Relaxed crystal structures

Bi2Te2Se (P-3m1), relaxed in rev-vdW-DF2:
{"group": "P-3m1", "cell": {"a": 4.307, "c": 10.452}, "sites": [["Bi", "2d", "1/3", "2/3", 0.1781], ["Te", "2d", "1/3", "2/3", 0.651], ["Se", "1a", 0, 0, 0]]}

Sb2PoSe2 (R-3m), relaxed in rev-vdW-DF2:
{"group": "R-3m", "cell": {"a": 4.194, "c": 29.156}, "sites": [["Sb", "6c", 0, 0, 0.4073], ["Se", "6c", 0, 0, 0.208], ["Po", "3a", 0, 0, 0]]}
